Relaxed structures: R-3 MgPSe3(0001) on P63/mmc MoTe2(0001)

4 cells of MgPSe3(0001) on 13 of MoTe2(0001), with [11-20] along [7-5-20]; the film is strained by +0.0% and +0.0% in the plane and +0.2% along its normal. The learned potential PET-MAD placed the film on the substrate, for up to three pairs of terminations. DFT then relaxed up to 6 Å on each side of the interface, with the rest of the substrate held and the rest of the film rigid, and the same atoms of each slab alone.

The interface (24 Mg, 52 Mo, 24 P, 72 Se and 104 Te atoms), relaxed in r2SCAN+rVV10:
276
Lattice="-3.5458 12.2831 0 -8.8645 -9.2123 0 0 0 60.48" pbc="T T F"
Te -8.87 -5.118 7.611
Te -5.324 -5.118 7.611
Te -10.642 -2.047 7.611
Te -7.097 -2.047 7.611
Te -3.551 -2.047 7.611
Te -8.87 1.024 7.611
Te -5.324 1.024 7.611
Te -1.778 1.024 7.611
Te -10.642 4.094 7.611
Te -7.097 4.094 7.611
Te -3.551 4.094 7.611
Te -5.324 7.165 7.611
Te -3.551 10.236 7.611
Mo -8.871 -7.164 9.4
Mo -7.099 -4.094 9.4
Mo -8.871 -1.023 9.4
Mo -5.326 -1.023 9.4
Mo -1.78 -1.023 9.4
Mo -10.644 2.048 9.4
Mo -7.099 2.048 9.4
Mo -3.553 2.048 9.4
Mo -8.872 5.119 9.4
Mo -5.326 5.119 9.4
Mo -1.78 5.119 9.4
Mo -7.099 8.19 9.4
Mo -3.553 8.19 9.4
Te -8.87 -5.118 11.194
Te -5.325 -5.118 11.194
Te -10.643 -2.047 11.194
Te -7.098 -2.047 11.194
Te -3.552 -2.047 11.194
Te -8.87 1.024 11.194
Te -5.325 1.023 11.194
Te -1.779 1.024 11.194
Te -10.643 4.094 11.194
Te -7.098 4.094 11.194
Te -3.552 4.094 11.194
Te -5.325 7.165 11.194
Te -3.552 10.236 11.194
Te -8.865 -7.165 14.672
Te -7.092 -4.094 14.672
Te -8.865 -1.024 14.672
Te -5.319 -1.024 14.672
Te -1.773 -1.024 14.672
Te -10.638 2.047 14.672
Te -7.092 2.047 14.672
Te -3.546 2.047 14.672
Te -8.865 5.118 14.672
Te -5.319 5.118 14.672
Te -1.773 5.118 14.672
Te -7.092 8.189 14.672
Te -3.546 8.189 14.672
Mo -8.865 -5.118 16.467
Mo -5.319 -5.118 16.467
Mo -10.637 -2.047 16.467
Mo -7.092 -2.047 16.467
Mo -3.546 -2.047 16.467
Mo -8.865 1.024 16.467
Mo -5.319 1.024 16.467
Mo -1.773 1.024 16.467
Mo -10.637 4.094 16.467
Mo -7.092 4.094 16.467
Mo -3.546 4.094 16.467
Mo -5.319 7.165 16.467
Mo -3.546 10.236 16.467
Te -8.865 -7.165 18.263
Te -7.092 -4.094 18.263
Te -8.865 -1.024 18.263
Te -5.319 -1.024 18.263
Te -1.773 -1.024 18.263
Te -10.638 2.047 18.263
Te -7.092 2.047 18.263
Te -3.546 2.047 18.263
Te -8.865 5.118 18.263
Te -5.319 5.118 18.263
Te -1.773 5.118 18.263
Te -7.092 8.189 18.263
Te -3.546 8.189 18.263
Te -8.865 -5.118 21.792
Te -5.319 -5.118 21.792
Te -10.637 -2.047 21.792
Te -7.092 -2.047 21.792
Te -3.546 -2.047 21.792
Te -8.865 1.024 21.792
Te -5.319 1.024 21.792
Te -1.773 1.024 21.792
Te -10.637 4.094 21.792
Te -7.092 4.094 21.792
Te -3.546 4.094 21.792
Te -5.319 7.165 21.792
Te -3.546 10.236 21.792
Mo -8.865 -7.165 23.587
Mo -7.092 -4.094 23.587
Mo -8.865 -1.024 23.587
Mo -5.319 -1.024 23.587
Mo -1.773 -1.024 23.587
Mo -10.638 2.047 23.587
Mo -7.092 2.047 23.587
Mo -3.546 2.047 23.587
Mo -8.865 5.118 23.587
Mo -5.319 5.118 23.587
Mo -1.773 5.118 23.587
Mo -7.092 8.189 23.587
Mo -3.546 8.189 23.587
Te -8.865 -5.118 25.382
Te -5.319 -5.118 25.382
Te -10.637 -2.047 25.382
Te -7.092 -2.047 25.382
Te -3.546 -2.047 25.382
Te -8.865 1.024 25.382
Te -5.319 1.024 25.382
Te -1.773 1.024 25.382
Te -10.637 4.094 25.382
Te -7.092 4.094 25.382
Te -3.546 4.094 25.382
Te -5.319 7.165 25.382
Te -3.546 10.236 25.382
Te -8.852 -7.164 28.84
Te -7.09 -4.099 28.838
Te -8.867 -1.02 28.832
Te -5.311 -1.037 28.831
Te -1.762 -1.032 28.842
Te -3.523 2.041 28.834
Te -10.632 2.059 28.837
Te -7.075 2.054 28.827
Te -8.849 5.127 28.839
Te -5.296 5.124 28.842
Te -1.763 5.12 28.842
Te -7.08 8.182 28.845
Te -3.54 8.193 28.847
Mo -8.861 -5.12 30.635
Mo -5.314 -5.113 30.636
Mo -3.538 -2.056 30.633
Mo -10.635 -2.045 30.636
Mo -7.097 -2.048 30.621
Mo -8.853 1.035 30.617
Mo -5.303 1.014 30.613
Mo -1.753 1.013 30.632
Mo -10.62 4.107 30.632
Mo -7.071 4.103 30.625
Mo -3.527 4.086 30.632
Mo -5.306 7.166 30.645
Mo -3.532 10.241 30.638
Te -8.85 -7.167 32.432
Te -7.099 -4.088 32.421
Te -8.863 -1.005 32.408
Te -5.325 -1.032 32.403
Te -1.766 -1.033 32.428
Te -7.066 2.048 32.395
Te -3.53 2.024 32.41
Te -10.614 2.066 32.416
Te -8.841 5.125 32.424
Te -5.293 5.108 32.423
Te -1.765 5.117 32.43
Te -7.092 8.185 32.432
Te -3.533 8.2 32.434
Se -9.172 -5.212 36.047
Se -3.028 6.526 36.041
Se -5.634 9.09 36.043
Se -5.657 -4.213 36.058
Se -8.279 -1.673 36.064
Se -4.759 -0.574 36.072
Se -1.254 0.435 36.059
Se -10.977 0.908 36.071
Se -7.469 1.923 36.095
Se -3.888 2.971 36.087
Se -10.102 4.453 36.056
Se -6.555 5.547 36.064
P -5.07 7.056 36.65
P -7.706 -3.701 36.658
P -3.296 0.94 36.675
P -9.518 2.433 36.676
Mg -8.615 -7.272 37.773
Mg -4.172 -2.663 37.752
Mg -10.383 -1.145 37.755
Mg -6.84 -0.112 37.811
Mg -5.966 3.478 37.781
Mg -2.402 4.498 37.78
Mg -8.62 6.029 37.781
Mg -4.184 10.643 37.776
P -7.715 -3.701 38.878
P -3.29 0.927 38.894
P -9.516 2.441 38.895
P -5.069 7.058 38.873
Se -7.147 -5.729 39.491
Se -9.763 -3.178 39.476
Se -6.246 -2.19 39.489
Se -2.718 -1.11 39.482
Se -8.937 0.412 39.501
Se -5.336 1.436 39.504
Se -1.819 2.438 39.5
Se -11.56 2.963 39.497
Se -8.045 3.96 39.491
Se -4.494 5.032 39.483
Se -7.111 7.58 39.478
Se -3.595 8.566 39.474
Se -9.23 -5.241 42.805
Se -5.633 -4.219 42.804
Se -8.317 -1.615 42.805
Se -4.798 -0.635 42.805
Se -1.201 0.387 42.804
Se -11.003 0.9 42.805
Se -7.406 1.923 42.804
Se -3.884 2.991 42.805
Se -10.089 4.526 42.805
Se -6.571 5.507 42.805
Se -2.974 6.529 42.804
Se -5.657 9.132 42.805
P -6.84 -0.109 43.409
P -2.408 4.497 43.409
P -8.613 6.033 43.409
P -4.181 10.639 43.409
Mg -8.613 -7.275 44.541
Mg -7.725 -3.691 44.494
Mg -4.181 -2.669 44.541
Mg -10.386 -1.133 44.541
Mg -3.293 0.915 44.494
Mg -9.498 2.45 44.494
Mg -5.954 3.473 44.541
Mg -5.066 7.056 44.494
P -6.839 -0.109 45.625
P -2.407 4.497 45.625
P -8.612 6.032 45.625
P -4.18 10.638 45.625
Se -7.108 -5.724 46.229
Se -9.795 -3.209 46.229
Se -6.274 -2.141 46.23
Se -2.676 -1.118 46.229
Se -8.881 0.417 46.229
Se -5.362 1.397 46.229
Se -1.841 2.465 46.23
Se -11.568 2.933 46.229
Se -8.046 4 46.23
Se -4.449 5.024 46.229
Se -7.135 7.539 46.229
Se -3.614 8.606 46.23
Se -9.187 -5.239 49.514
Se -5.648 -4.175 49.512
Se -8.339 -1.643 49.514
Se -4.754 -0.633 49.514
Se -1.216 0.431 49.512
Se -10.959 0.902 49.514
Se -7.421 1.967 49.512
Se -3.907 2.964 49.514
Se -10.112 4.499 49.514
Se -6.527 5.509 49.514
Se -2.989 6.573 49.512
Se -5.68 9.105 49.514
P -8.611 -7.269 50.119
P -4.178 -2.663 50.119
P -10.383 -1.127 50.119
P -5.951 3.479 50.119
Mg -7.723 -3.685 51.231
Mg -6.836 -0.102 51.21
Mg -3.291 0.922 51.231
Mg -9.496 2.457 51.231
Mg -2.404 4.504 51.21
Mg -8.609 6.04 51.21
Mg -5.064 7.063 51.231
Mg -4.177 10.646 51.21
P -8.61 -7.271 52.333
P -4.177 -2.664 52.333
P -10.383 -1.129 52.333
P -5.95 3.477 52.333
Se -7.141 -5.755 52.935
Se -9.8 -3.157 52.935
Se -6.223 -2.149 52.935
Se -2.709 -1.149 52.935
Se -8.914 0.387 52.935
Se -5.368 1.449 52.935
Se -1.791 2.458 52.935
Se -11.573 2.984 52.935
Se -7.996 3.993 52.935
Se -4.482 4.993 52.935
Se -7.141 7.59 52.935
Se -3.564 8.599 52.935

The strained slab of R-3 MgPSe3(0001) alone (24 Mg, 24 P and 72 Se atoms), relaxed in r2SCAN+rVV10:
120
Lattice="-3.5458 12.2831 0 -8.8645 -9.2123 0 0 0 30.24" pbc="T T F"
Se -9.191 -5.209 6.702
Se -5.679 -4.204 6.7
Se -8.306 -1.665 6.7
Se -4.76 -0.605 6.702
Se -1.246 0.401 6.701
Se -10.964 0.93 6.703
Se -7.451 1.935 6.7
Se -3.873 2.941 6.701
Se -10.079 4.477 6.701
Se -6.532 5.537 6.702
Se -3.019 6.542 6.7
Se -5.646 9.084 6.7
P -7.725 -3.693 7.303
P -3.294 0.912 7.303
P -9.499 2.449 7.302
P -5.066 7.055 7.302
Mg -8.61 -7.275 8.409
Mg -4.176 -2.669 8.409
Mg -10.382 -1.134 8.409
Mg -6.84 -0.109 8.424
Mg -5.951 3.472 8.409
Mg -2.407 4.498 8.424
Mg -8.613 6.034 8.424
Mg -4.18 10.639 8.424
P -7.724 -3.693 9.518
P -3.292 0.913 9.518
P -9.496 2.448 9.517
P -5.064 7.054 9.517
Se -7.147 -5.72 10.126
Se -9.77 -3.177 10.125
Se -6.255 -2.178 10.124
Se -2.714 -1.113 10.126
Se -8.921 0.421 10.125
Se -5.337 1.428 10.125
Se -1.823 2.428 10.124
Se -11.541 2.965 10.125
Se -8.03 3.965 10.125
Se -4.487 5.027 10.125
Se -7.109 7.571 10.125
Se -3.596 8.569 10.124
Se -9.232 -5.244 13.411
Se -5.634 -4.222 13.409
Se -8.318 -1.618 13.41
Se -4.799 -0.638 13.411
Se -1.202 0.384 13.409
Se -11.004 0.897 13.411
Se -7.407 1.92 13.409
Se -3.885 2.988 13.41
Se -10.09 4.523 13.41
Se -6.572 5.504 13.411
Se -2.975 6.526 13.409
Se -5.658 9.129 13.41
P -6.841 -0.112 14.014
P -2.409 4.494 14.014
P -8.614 6.03 14.014
P -4.182 10.636 14.014
Mg -8.614 -7.278 15.146
Mg -7.726 -3.695 15.099
Mg -4.182 -2.672 15.146
Mg -10.387 -1.136 15.146
Mg -3.294 0.912 15.099
Mg -9.499 2.447 15.099
Mg -5.955 3.47 15.146
Mg -5.067 7.053 15.099
P -6.84 -0.112 16.23
P -2.408 4.494 16.23
P -8.613 6.029 16.23
P -4.181 10.635 16.23
Se -7.109 -5.727 16.834
Se -9.796 -3.212 16.834
Se -6.275 -2.144 16.835
Se -2.677 -1.121 16.834
Se -8.882 0.414 16.834
Se -5.363 1.394 16.834
Se -1.842 2.462 16.835
Se -11.569 2.93 16.834
Se -8.047 3.997 16.835
Se -4.45 5.021 16.834
Se -7.136 7.536 16.834
Se -3.615 8.603 16.835
Se -9.188 -5.242 20.12
Se -5.649 -4.178 20.118
Se -8.34 -1.646 20.119
Se -4.755 -0.636 20.12
Se -1.217 0.428 20.118
Se -10.96 0.899 20.12
Se -7.422 1.964 20.118
Se -3.908 2.961 20.119
Se -10.113 4.496 20.119
Se -6.528 5.506 20.12
Se -2.99 6.57 20.118
Se -5.681 9.102 20.119
P -8.611 -7.272 20.725
P -4.179 -2.666 20.725
P -10.384 -1.13 20.725
P -5.952 3.476 20.725
Mg -7.725 -3.688 21.836
Mg -6.837 -0.105 21.815
Mg -3.292 0.918 21.836
Mg -9.498 2.454 21.836
Mg -2.405 4.501 21.815
Mg -8.61 6.037 21.815
Mg -5.065 7.06 21.836
Mg -4.178 10.643 21.815
P -8.611 -7.274 22.939
P -4.178 -2.667 22.939
P -10.383 -1.132 22.939
P -5.951 3.474 22.939
Se -7.142 -5.758 23.54
Se -9.801 -3.161 23.541
Se -6.224 -2.152 23.54
Se -2.71 -1.152 23.54
Se -8.915 0.384 23.54
Se -5.369 1.446 23.541
Se -1.792 2.454 23.54
Se -11.574 2.981 23.541
Se -7.997 3.99 23.54
Se -4.483 4.99 23.54
Se -7.142 7.587 23.541
Se -3.565 8.596 23.54
